Relaxed crystal structures

Cs2NaHoF6 (Fm-3m), relaxed in PBE:
{"group": "Fm-3m", "cell": {"a": 9.188}, "sites": [["Cs", "8c", 0.25, 0.25, 0.25], ["Na", "4a", 0, 0, 0], ["Ho", "4b", 0.5, 0.5, 0.5], ["F", "24e", 0.2625, 0, 0]]}

Cs2CaYbF6 (Fm-3m), relaxed in PBE:
{"group": "Fm-3m", "cell": {"a": 9.247}, "sites": [["Cs", "8c", 0.25, 0.25, 0.25], ["Yb", "4a", 0, 0, 0], ["Ca", "4b", 0.5, 0.5, 0.5], ["F", "24e", 0.2526, 0, 0]]}

Cs2SrMgF6 (Fm-3m), relaxed in PBE:
{"group": "Fm-3m", "cell": {"a": 9.01}, "sites": [["Cs", "8c", 0.25, 0.25, 0.25], ["Sr", "4a", 0, 0, 0], ["Mg", "4b", 0.5, 0.5, 0.5], ["F", "24e", 0.271, 0, 0]]}

Rb2SrCaF6 (Fm-3m), relaxed in PBE:
{"group": "Fm-3m", "cell": {"a": 9.292}, "sites": [["Rb", "8c", 0.25, 0.25, 0.25], ["Sr", "4a", 0, 0, 0], ["Ca", "4b", 0.5, 0.5, 0.5], ["F", "24e", 0.2573, 0, 0]]}

Cs2NaTmF6 (Fm-3m), relaxed in PBE:
{"group": "Fm-3m", "cell": {"a": 9.149}, "sites": [["Cs", "8c", 0.25, 0.25, 0.25], ["Na", "4a", 0, 0, 0], ["Tm", "4b", 0.5, 0.5, 0.5], ["F", "24e", 0.2643, 0, 0]]}

Rb2KScF6 (Fm-3m), relaxed in PBE:
{"group": "Fm-3m", "cell": {"a": 9.182}, "sites": [["Rb", "8c", 0.25, 0.25, 0.25], ["K", "4a", 0, 0, 0], ["Sc", "4b", 0.5, 0.5, 0.5], ["F", "24e", 0.2787, 0, 0]]}

Cs2LiNdF6 (Fm-3m), relaxed in PBE:
{"group": "Fm-3m", "cell": {"a": 9.091}, "sites": [["Cs", "8c", 0.25, 0.25, 0.25], ["Li", "4a", 0, 0, 0], ["Nd", "4b", 0.5, 0.5, 0.5], ["F", "24e", 0.2466, 0, 0]]}
